Relaxed structures from a DFT study of In on Al's site at the threading edge (a-type) dislocation in AlN (P63mc)

They can include metastable forms and reference structures, such as a clean host or a free molecule. Learned potentials proposed many of the starting structures, and made any amorphous part.

The defect in the dipole's cell (Al339InN340, charge -2), relaxed in r2SCAN:
680
Lattice="26.4386 0 -0.0002 1.6211 26.9622 -0.0001 0 0 9.9566" pbc="T T T"
Al 18.087 19.362 0.004
Al 19.95 22.054 0.01
N 8.991 9.064 1.827
N 22.213 16.213 1.842
N 25.105 16.389 1.84
N 23.579 18.979 1.781
N 20.907 19.065 1.754
N 24.163 21.87 1.841
N 20.064 21.967 1.817
N 22.173 0.15 1.898
N 18.899 0.195 1.902
N 25.481 0.26 1.897
N 2.368 0.429 1.896
N 15.57 0.388 1.901
N 5.685 0.602 1.899
N 12.256 0.581 1.902
N 8.971 0.676 1.902
N 20.558 2.822 1.897
N 23.792 2.829 1.897
N 0.628 2.934 1.898
N 17.311 2.909 1.901
N 3.945 3.105 1.9
N 14.005 3.092 1.903
N 7.304 3.312 1.904
N 10.653 3.309 1.905
N 19.002 5.522 1.897
N 22.18 5.48 1.894
N 25.366 5.518 1.895
N 2.154 5.643 1.9
N 15.796 5.646 1.903
N 5.45 5.861 1.909
N 12.51 5.869 1.911
N 8.982 6.254 1.937
N 20.66 8.19 1.886
N 23.723 8.181 1.885
N 17.619 8.292 1.888
N 26.778 8.269 1.885
N 3.341 8.455 1.883
N 14.633 8.477 1.886
N 6.219 8.745 1.862
N 11.763 8.76 1.863
N 22.198 10.882 1.874
N 25.186 10.93 1.874
N 19.218 10.963 1.879
N 1.695 11.109 1.877
N 16.282 11.153 1.883
N 4.599 11.363 1.875
N 13.381 11.387 1.878
N 7.493 11.617 1.863
N 10.486 11.625 1.864
N 20.728 13.615 1.863
N 23.684 13.583 1.858
N 17.817 13.83 1.876
N 26.607 13.763 1.866
N 3.072 14.014 1.875
N 14.908 14.052 1.881
N 5.997 14.231 1.874
N 11.982 14.246 1.877
N 8.989 14.309 1.874
N 19.336 16.489 1.864
N 1.549 16.672 1.868
N 16.433 16.727 1.879
N 4.487 16.873 1.875
N 13.49 16.9 1.881
N 7.48 16.98 1.879
N 10.496 16.988 1.881
N 26.377 19.317 1.852
N 18.045 19.386 1.881
N 2.892 19.509 1.871
N 5.92 19.63 1.88
N 15.072 19.551 1.882
N 8.981 19.679 1.884
N 12.042 19.652 1.885
N 16.884 22.135 1.886
N 27.427 22.055 1.863
N 4.203 22.217 1.883
N 7.385 22.315 1.889
N 10.549 22.336 1.891
N 13.709 22.275 1.891
N 22.144 24.41 1.907
N 25.535 24.544 1.896
N 2.429 24.728 1.89
N 18.737 24.657 1.897
N 15.44 24.84 1.896
N 5.714 24.888 1.893
N 8.962 24.977 1.896
N 12.191 24.961 1.897
Al 22.221 17.976 2.424
Al 25.863 21.063 2.444
Al 18.923 1.998 2.478
Al 22.172 1.952 2.476
Al 25.446 2.049 2.477
Al 2.316 2.215 2.478
Al 15.626 2.177 2.48
Al 5.653 2.4 2.479
Al 12.299 2.381 2.48
Al 8.978 2.486 2.479
Al 20.582 4.617 2.48
Al 23.778 4.623 2.479
Al 0.564 4.723 2.481
Al 17.376 4.704 2.482
Al 3.838 4.889 2.484
Al 14.116 4.88 2.486
Al 7.199 5.099 2.505
Al 10.762 5.098 2.505
Al 19.107 7.319 2.484
Al 22.188 7.275 2.482
Al 25.277 7.314 2.482
Al 1.908 7.433 2.486
Al 16.056 7.44 2.488
Al 4.909 7.624 2.489
Al 13.069 7.634 2.491
Al 7.738 7.931 2.496
Al 10.249 7.939 2.499
Al 20.688 9.985 2.48
Al 23.705 9.975 2.478
Al 17.696 10.091 2.483
Al 26.71 10.065 2.48
Al 3.228 10.254 2.481
Al 14.754 10.28 2.483
Al 6.129 10.521 2.479
Al 11.855 10.536 2.481
Al 8.991 10.762 2.479
Al 22.199 12.668 2.471
Al 25.187 12.718 2.472
Al 19.222 12.755 2.478
Al 1.685 12.908 2.475
Al 16.302 12.957 2.48
Al 4.594 13.154 2.478
Al 13.391 13.179 2.482
Al 7.509 13.37 2.483
Al 10.473 13.377 2.484
Al 20.714 15.394 2.468
Al 23.7 15.358 2.46
Al 17.828 15.635 2.476
Al 26.61 15.558 2.466
Al 3.068 15.813 2.474
Al 14.918 15.852 2.481
Al 6.005 16.007 2.48
Al 11.975 16.023 2.484
Al 8.989 16.081 2.483
Al 25.037 18.18 2.452
Al 19.434 18.3 2.472
Al 1.46 18.474 2.468
Al 16.52 18.529 2.481
Al 4.43 18.661 2.475
Al 13.537 18.689 2.481
Al 7.46 18.762 2.479
Al 10.507 18.771 2.481
In 22.237 20.772 2.549
Al 18.457 21.153 2.476
Al 2.636 21.284 2.459
Al 15.265 21.335 2.474
Al 5.815 21.412 2.47
Al 12.116 21.438 2.476
Al 8.971 21.464 2.475
Al 23.9 23.6 2.472
Al 20.368 23.677 2.479
Al 27.246 23.82 2.462
Al 17.049 23.914 2.473
Al 4.103 23.997 2.468
Al 7.354 24.102 2.473
Al 10.573 24.125 2.475
Al 13.792 24.062 2.475
Al 22.151 26.235 2.475
Al 25.47 26.328 2.473
Al 18.817 26.434 2.479
Al 2.359 26.508 2.472
Al 15.501 26.629 2.476
Al 5.677 26.677 2.473
Al 8.961 26.773 2.475
Al 12.218 26.758 2.476
N 7.707 7.843 4.349
N 8.993 10.731 4.336
N 23.706 15.332 4.333
N 20.712 15.377 4.343
N 22.234 17.999 4.298
N 25.103 18.113 4.318
N 26.045 21.096 4.347
N 18.921 2.023 4.389
N 22.175 1.975 4.388
N 25.449 2.075 4.387
N 2.322 2.25 4.387
N 15.62 2.209 4.39
N 5.659 2.431 4.393
N 12.291 2.412 4.395
N 8.977 2.512 4.395
N 20.583 4.631 4.384
N 23.779 4.639 4.383
N 0.562 4.742 4.385
N 17.378 4.72 4.387
N 3.836 4.913 4.39
N 14.118 4.901 4.392
N 7.217 5.134 4.398
N 10.744 5.132 4.4
N 19.112 7.315 4.376
N 22.189 7.274 4.375
N 25.274 7.312 4.374
N 1.896 7.425 4.373
N 16.07 7.429 4.376
N 4.88 7.6 4.368
N 13.1 7.607 4.37
N 10.279 7.847 4.35
N 20.685 9.971 4.368
N 23.707 9.962 4.366
N 26.717 10.048 4.367
N 17.69 10.073 4.371
N 3.236 10.23 4.369
N 14.748 10.256 4.373
N 6.135 10.491 4.36
N 11.851 10.505 4.362
N 22.198 12.648 4.355
N 19.212 12.734 4.363
N 25.198 12.695 4.357
N 1.707 12.878 4.363
N 16.286 12.93 4.371
N 4.613 13.128 4.365
N 13.376 13.153 4.37
N 7.52 13.347 4.358
N 10.466 13.354 4.359
N 26.638 15.516 4.351
N 17.811 15.603 4.365
N 3.09 15.786 4.363
N 14.902 15.826 4.371
N 6.02 15.989 4.365
N 11.965 16.005 4.369
N 8.991 16.066 4.367
N 19.405 18.256 4.361
N 1.495 18.448 4.355
N 16.502 18.505 4.371
N 4.449 18.648 4.367
N 13.526 18.676 4.375
N 7.466 18.755 4.372
N 10.504 18.764 4.374
N 18.357 21.17 4.376
N 2.69 21.296 4.373
N 15.237 21.34 4.382
N 5.832 21.421 4.377
N 12.107 21.443 4.381
N 8.973 21.471 4.38
N 23.882 23.568 4.394
N 20.356 23.745 4.388
N 27.268 23.87 4.38
N 4.116 24.028 4.382
N 17.032 23.951 4.388
N 7.36 24.124 4.383
N 10.571 24.143 4.385
N 13.783 24.084 4.386
N 22.153 26.261 4.393
N 25.468 26.347 4.389
N 18.808 26.474 4.39
N 2.369 26.551 4.384
N 5.685 26.711 4.387
N 15.49 26.664 4.39
N 8.963 26.799 4.388
N 12.214 26.784 4.389
N 21.404 20.825 4.507
Al 5.436 5.869 4.945
Al 12.527 5.874 4.946
Al 8.986 6.309 4.866
Al 8.991 9.005 4.949
Al 22.226 16.277 4.923
Al 25.106 16.388 4.947
Al 23.618 19.111 4.894
Al 26.356 19.312 4.934
Al 24.204 21.627 4.932
Al 18.9 0.201 4.96
Al 22.171 0.154 4.96
Al 25.473 0.269 4.961
Al 15.575 0.404 4.966
Al 2.365 0.456 4.964
Al 5.686 0.624 4.964
Al 12.259 0.599 4.965
Al 8.973 0.692 4.964
Al 20.559 2.83 4.964
Al 23.791 2.841 4.963
Al 17.314 2.922 4.964
Al 0.623 2.952 4.963
Al 3.942 3.129 4.963
Al 14.01 3.111 4.964
Al 7.305 3.337 4.957
Al 10.655 3.331 4.958
Al 19.009 5.529 4.965
Al 22.18 5.487 4.965
Al 25.361 5.528 4.964
Al 2.142 5.654 4.96
Al 15.81 5.653 4.962
Al 20.662 8.191 4.968
Al 23.721 8.182 4.967
Al 17.625 8.287 4.969
Al 26.773 8.267 4.967
Al 3.333 8.443 4.969
Al 14.642 8.462 4.971
Al 6.221 8.711 4.961
Al 11.761 8.724 4.963
Al 22.198 10.882 4.966
Al 25.189 10.927 4.965
Al 19.216 10.959 4.968
Al 1.703 11.096 4.967
Al 16.277 11.138 4.97
Al 4.609 11.344 4.967
Al 13.373 11.366 4.97
Al 7.504 11.591 4.967
Al 10.477 11.598 4.968
Al 20.729 13.625 4.961
Al 23.685 13.59 4.958
Al 17.812 13.82 4.967
Al 26.616 13.751 4.961
Al 3.082 13.998 4.963
Al 14.9 14.035 4.969
Al 6.008 14.214 4.968
Al 11.973 14.229 4.971
Al 8.99 14.295 4.969
Al 19.346 16.49 4.961
Al 1.547 16.66 4.954
Al 16.438 16.714 4.968
Al 4.49 16.861 4.966
Al 13.489 16.887 4.972
Al 7.482 16.971 4.97
Al 10.495 16.979 4.972
Al 20.941 19.141 5.013
Al 18.073 19.384 4.957
Al 2.884 19.503 4.962
Al 15.085 19.544 4.973
Al 5.917 19.627 4.969
Al 12.047 19.648 4.973
Al 8.982 19.678 4.971
Al 20.082 21.921 5.043
Al 16.881 22.144 4.971
Al 27.473 22.076 4.962
Al 4.211 22.231 4.965
Al 7.386 22.325 4.967
Al 10.551 22.344 4.969
Al 13.712 22.281 4.969
Al 22.136 24.386 4.952
Al 25.507 24.513 4.955
Al 18.755 24.657 4.97
Al 2.423 24.755 4.961
Al 5.713 24.91 4.964
Al 15.448 24.856 4.968
Al 8.963 24.992 4.966
Al 12.195 24.975 4.967
N 6.219 8.744 6.84
N 11.763 8.76 6.841
N 8.991 9.064 6.805
N 7.493 11.617 6.842
N 10.486 11.625 6.843
N 20.728 13.613 6.839
N 23.685 13.578 6.833
N 26.607 13.762 6.847
N 22.216 16.196 6.782
N 25.102 16.387 6.826
N 19.351 16.507 6.848
N 1.547 16.673 6.845
N 23.569 18.974 6.794
N 26.375 19.32 6.825
N 18.048 19.392 6.845
N 22.172 0.147 6.877
N 18.899 0.198 6.878
N 25.477 0.251 6.875
N 2.367 0.428 6.875
N 15.565 0.396 6.879
N 5.685 0.602 6.878
N 12.254 0.583 6.88
N 8.97 0.676 6.881
N 20.559 2.822 6.875
N 23.792 2.827 6.875
N 0.627 2.932 6.876
N 17.311 2.91 6.879
N 3.945 3.104 6.878
N 14.003 3.095 6.881
N 7.304 3.312 6.882
N 10.652 3.31 6.883
N 19.003 5.523 6.875
N 22.18 5.479 6.872
N 25.366 5.518 6.873
N 2.154 5.642 6.879
N 15.796 5.647 6.881
N 5.45 5.86 6.887
N 12.51 5.87 6.89
N 8.982 6.255 6.916
N 20.66 8.19 6.864
N 23.723 8.18 6.863
N 17.619 8.292 6.866
N 26.778 8.268 6.863
N 3.341 8.454 6.862
N 14.633 8.478 6.865
N 22.198 10.881 6.851
N 25.186 10.928 6.852
N 19.219 10.963 6.856
N 1.696 11.109 6.856
N 16.283 11.155 6.862
N 4.599 11.363 6.854
N 13.381 11.388 6.856
N 17.821 13.837 6.857
N 3.072 14.014 6.853
N 14.909 14.053 6.859
N 5.997 14.23 6.852
N 11.982 14.246 6.855
N 8.99 14.309 6.853
N 16.436 16.729 6.857
N 4.487 16.873 6.853
N 13.491 16.899 6.86
N 7.48 16.98 6.857
N 10.496 16.988 6.859
N 20.98 19.156 6.901
N 2.893 19.509 6.85
N 5.92 19.63 6.859
N 15.072 19.55 6.863
N 8.981 19.679 6.863
N 12.042 19.651 6.864
N 24.099 21.782 6.885
N 19.978 22 6.896
N 16.852 22.141 6.874
N 27.425 22.051 6.87
N 4.203 22.217 6.867
N 7.384 22.315 6.869
N 10.546 22.336 6.87
N 13.699 22.276 6.871
N 22.133 24.409 6.877
N 25.517 24.518 6.871
N 2.426 24.726 6.87
N 18.725 24.681 6.878
N 15.436 24.844 6.877
N 5.714 24.888 6.872
N 8.961 24.977 6.874
N 12.189 24.962 6.876
Al 22.199 12.666 7.447
Al 25.187 12.715 7.449
Al 23.696 15.349 7.433
Al 20.719 15.39 7.438
Al 26.61 15.556 7.443
Al 22.222 17.916 7.405
Al 25.045 18.173 7.413
Al 19.452 18.332 7.436
Al 1.458 18.475 7.44
Al 22.608 20.498 7.351
Al 25.851 21.054 7.423
Al 18.432 21.169 7.419
Al 2.637 21.281 7.444
Al 15.253 21.335 7.449
Al 23.857 23.572 7.418
Al 20.353 23.681 7.427
Al 27.238 23.821 7.441
Al 17.051 23.918 7.441
Al 4.102 23.997 7.448
Al 22.148 26.234 7.441
Al 25.461 26.313 7.445
Al 18.812 26.447 7.449
Al 18.924 2 7.453
Al 22.172 1.95 7.453
Al 25.444 2.044 7.454
Al 2.316 2.215 7.456
Al 15.623 2.182 7.457
Al 5.652 2.4 7.457
Al 12.299 2.382 7.458
Al 8.977 2.486 7.458
Al 20.582 4.617 7.458
Al 23.778 4.622 7.457
Al 0.564 4.722 7.459
Al 17.376 4.705 7.459
Al 3.838 4.888 7.463
Al 14.115 4.881 7.464
Al 7.199 5.099 7.483
Al 10.761 5.099 7.483
Al 19.107 7.319 7.462
Al 22.188 7.275 7.459
Al 25.277 7.313 7.46
Al 1.908 7.432 7.464
Al 16.056 7.441 7.466
Al 4.909 7.624 7.468
Al 13.069 7.635 7.469
Al 7.739 7.93 7.474
Al 10.249 7.94 7.477
Al 20.687 9.984 7.457
Al 23.705 9.974 7.456
Al 17.696 10.092 7.461
Al 26.71 10.064 7.458
Al 3.228 10.254 7.46
Al 14.754 10.282 7.462
Al 6.129 10.521 7.458
Al 11.856 10.536 7.459
Al 8.992 10.762 7.458
Al 19.223 12.755 7.454
Al 1.686 12.908 7.454
Al 16.304 12.961 7.458
Al 4.594 13.155 7.456
Al 13.392 13.18 7.46
Al 7.509 13.37 7.461
Al 10.473 13.377 7.462
Al 17.837 15.646 7.453
Al 3.067 15.814 7.451
Al 14.921 15.853 7.458
Al 6.005 16.007 7.458
Al 11.975 16.023 7.462
Al 8.989 16.081 7.461
Al 16.53 18.532 7.452
Al 4.43 18.661 7.453
Al 13.538 18.688 7.458
Al 7.459 18.762 7.457
Al 10.507 18.77 7.459
Al 5.815 21.412 7.451
Al 12.111 21.437 7.455
Al 8.97 21.464 7.455
Al 7.353 24.102 7.452
Al 10.572 24.126 7.454
Al 13.791 24.063 7.452
Al 2.357 26.506 7.451
Al 15.5 26.633 7.453
Al 5.676 26.677 7.453
Al 8.96 26.773 7.454
Al 12.218 26.759 7.454
N 4.88 7.6 9.346
N 13.099 7.608 9.349
N 7.707 7.843 9.327
N 10.279 7.847 9.328
N 20.683 9.968 9.346
N 23.708 9.959 9.344
N 26.718 10.046 9.345
N 17.688 10.07 9.349
N 3.236 10.232 9.347
N 6.134 10.491 9.338
N 11.851 10.505 9.34
N 8.992 10.732 9.315
N 22.197 12.639 9.333
N 19.204 12.723 9.34
N 25.203 12.688 9.334
N 1.705 12.883 9.342
N 16.285 12.932 9.348
N 4.612 13.129 9.344
N 13.375 13.154 9.348
N 7.519 13.348 9.336
N 10.465 13.355 9.338
N 20.698 15.344 9.32
N 23.709 15.306 9.311
N 26.628 15.529 9.327
N 17.814 15.61 9.341
N 3.085 15.788 9.341
N 14.903 15.827 9.349
N 6.017 15.99 9.343
N 11.965 16.006 9.347
N 8.99 16.067 9.345
N 22.226 17.845 9.256
N 25.055 18.143 9.286
N 19.415 18.272 9.312
N 1.466 18.451 9.332
N 16.517 18.509 9.35
N 4.435 18.649 9.346
N 22.594 20.588 9.307
N 25.846 21.064 9.346
N 23.851 23.637 9.349
N 18.919 2.031 9.367
N 22.175 1.982 9.365
N 25.45 2.077 9.363
N 2.32 2.247 9.366
N 15.619 2.212 9.369
N 5.658 2.43 9.372
N 12.292 2.411 9.374
N 8.977 2.511 9.373
N 20.583 4.633 9.362
N 23.78 4.64 9.361
N 0.563 4.742 9.363
N 17.377 4.722 9.365
N 3.836 4.912 9.368
N 14.117 4.902 9.371
N 7.217 5.133 9.376
N 10.743 5.132 9.378
N 19.111 7.315 9.354
N 22.189 7.274 9.353
N 25.275 7.312 9.352
N 1.896 7.425 9.351
N 16.069 7.43 9.354
N 14.747 10.257 9.351
N 13.531 18.676 9.353
N 7.461 18.756 9.351
N 10.504 18.764 9.353
N 18.412 21.148 9.354
N 2.635 21.288 9.353
N 15.253 21.336 9.362
N 5.815 21.42 9.357
N 12.111 21.442 9.36
N 8.97 21.471 9.359
N 20.376 23.762 9.358
N 17.045 23.944 9.365
N 27.238 23.857 9.356
N 4.105 24.023 9.36
N 7.356 24.122 9.362
N 10.571 24.142 9.363
N 13.787 24.081 9.364
N 22.146 26.283 9.367
N 25.467 26.358 9.362
N 2.363 26.543 9.363
N 18.81 26.486 9.367
N 5.682 26.707 9.365
N 15.493 26.663 9.369
N 8.963 26.797 9.367
N 12.214 26.782 9.368
Al 8.986 6.309 9.845
Al 18.899 0.216 9.941
Al 22.172 0.165 9.937
Al 25.472 0.273 9.939
Al 15.572 0.411 9.945
Al 2.362 0.452 9.942
Al 5.684 0.622 9.942
Al 12.259 0.598 9.943
Al 8.973 0.691 9.942
Al 20.559 2.835 9.942
Al 23.792 2.843 9.941
Al 17.313 2.926 9.943
Al 0.624 2.953 9.941
Al 3.941 3.128 9.941
Al 14.009 3.112 9.943
Al 7.304 3.336 9.936
Al 10.654 3.331 9.936
Al 19.008 5.529 9.943
Al 22.181 5.487 9.943
Al 25.362 5.529 9.942
Al 2.142 5.654 9.939
Al 15.809 5.654 9.94
Al 5.435 5.868 9.923
Al 12.527 5.875 9.924
Al 20.661 8.188 9.946
Al 23.722 8.181 9.945
Al 17.623 8.285 9.948
Al 26.774 8.266 9.946
Al 3.333 8.443 9.947
Al 14.642 8.463 9.949
Al 6.221 8.712 9.94
Al 11.761 8.724 9.941
Al 8.991 9.005 9.927
Al 22.198 10.875 9.944
Al 25.191 10.922 9.945
Al 19.213 10.952 9.947
Al 1.702 11.098 9.945
Al 16.277 11.139 9.947
Al 4.609 11.344 9.945
Al 13.372 11.367 9.948
Al 7.504 11.591 9.945
Al 10.477 11.598 9.947
Al 20.721 13.601 9.942
Al 23.69 13.57 9.939
Al 17.813 13.822 9.943
Al 26.613 13.756 9.938
Al 3.082 13.999 9.942
Al 14.9 14.036 9.948
Al 6.007 14.214 9.947
Al 11.972 14.229 9.95
Al 8.99 14.296 9.948
Al 22.216 16.185 9.941
Al 25.091 16.391 9.924
Al 19.353 16.487 9.935
Al 1.543 16.66 9.936
Al 16.438 16.713 9.947
Al 4.486 16.861 9.945
Al 7.48 16.971 9.949
Al 21.009 19.037 9.89
Al 23.521 18.968 9.907
Al 26.325 19.296 9.933
Al 2.865 19.498 9.943
Al 5.908 19.626 9.948
Al 8.98 19.677 9.949
Al 24.037 21.79 9.908
Al 16.886 22.142 9.95
Al 27.382 22.054 9.927
Al 4.183 22.225 9.941
Al 7.378 22.323 9.945
Al 10.551 22.342 9.947
Al 13.718 22.279 9.948
Al 22.145 24.439 9.937
Al 25.499 24.536 9.935
Al 2.409 24.742 9.939
Al 18.742 24.689 9.947
Al 5.707 24.905 9.942
Al 15.45 24.854 9.944
Al 8.962 24.99 9.944
Al 12.196 24.973 9.945
Al 13.489 16.886 9.951
Al 10.495 16.979 9.95
Al 15.09 19.539 9.952
Al 12.049 19.647 9.951
